Relaxed crystal structures

Cs4Ti3S14 (C2/c), relaxed in r2SCAN+rVV10:
{"group": "C2/c", "cell": {"a": 21.284, "b": 8.421, "c": 13.681, "beta": 113.39}, "sites": [["Cs", "8f", 0.0605, 0.2387, 0.1501], ["Cs", "8f", 0.2062, 0.3205, 0.6146], ["Ti", "4e", 0, 0.7374, 0.25], ["Ti", "8f", 0.1673, 0.2538, 0.9174], ["S", "8f", 0.0414, 0.3431, 0.6138], ["S", "8f", 0.0682, 0.0931, 0.916], ["S", "8f", 0.0846, 0.4748, 0.8703], ["S", "8f", 0.097, 0.1662, 0.7162], ["S", "8f", 0.1466, 0.0358, 0.4006], ["S", "8f", 0.1725, 0.4919, 0.3432], ["S", "8f", 0.2207, 0.282, 0.0977]]}

Cs2Li2TiO4 (P-1), relaxed in r2SCAN+rVV10:
{"group": "P-1", "cell": {"a": 5.781, "b": 5.882, "c": 9.238, "alpha": 83.16, "beta": 73.9, "gamma": 86.74}, "sites": [["Cs", "2i", 0.0318, 0.1501, 0.2798], ["Cs", "2i", 0.2841, 0.7249, 0.0168], ["Li", "2i", 0.1936, 0.5857, 0.4245], ["Li", "2i", 0.4277, 0.1785, 0.4403], ["Ti", "2i", 0.3581, 0.3179, 0.7127], ["O", "2i", 0.1274, 0.3598, 0.6067], ["O", "2i", 0.2357, 0.2053, 0.9057], ["O", "2i", 0.4042, 0.8639, 0.4006], ["O", "2i", 0.4771, 0.4269, 0.2896]]}

CsZnTiOF5 (Imma), relaxed in r2SCAN+rVV10:
{"group": "Imma", "cell": {"a": 7.223, "b": 7.278, "c": 10.396}, "sites": [["Cs", "4e", 0, 0.25, 0.6171], ["Zn", "4a", 0, 0, 0], ["Ti", "4c", 0.25, 0.25, 0.25], ["O", "4e", 0, 0.25, 0.2901], ["F", "4e", 0, 0.25, 0.9268], ["F", "16j", 0.211, 0.0614, 0.1227]]}

Cs2Ti4O9 (C2/m), relaxed in r2SCAN+rVV10:
{"group": "C2/m", "cell": {"a": 20.147, "b": 3.811, "c": 12.043, "beta": 107.09}, "sites": [["Cs", "4i", 0.0169, 0, 0.34], ["Cs", "4i", 0.086, 0, 0.0834], ["Ti", "4i", 0.2527, 0, 0.835], ["Ti", "4i", 0.2923, 0, 0.6033], ["Ti", "4i", 0.33, 0, 0.3766], ["Ti", "4i", 0.3673, 0, 0.1429], ["O", "4i", 0.1582, 0, 0.8544], ["O", "4i", 0.1962, 0, 0.6399], ["O", "4i", 0.2316, 0, 0.4214], ["O", "4i", 0.2667, 0, 0.2001], ["O", "4i", 0.3106, 0, 0.9755], ["O", "4i", 0.3284, 0, 0.7572], ["O", "4i", 0.3661, 0, 0.5392], ["O", "4i", 0.4019, 0, 0.3211], ["O", "4i", 0.4493, 0, 0.1268]]}

Cs2TiO3 (Cmcm), relaxed in r2SCAN+rVV10:
{"group": "Cmcm", "cell": {"a": 11.034, "b": 7.606, "c": 5.531}, "sites": [["Cs", "8g", 0.1625, 0.1539, 0.25], ["Ti", "4c", 0, 0.5769, 0.25], ["O", "4c", 0, 0.8094, 0.25], ["O", "8e", 0.386, 0, 0]]}
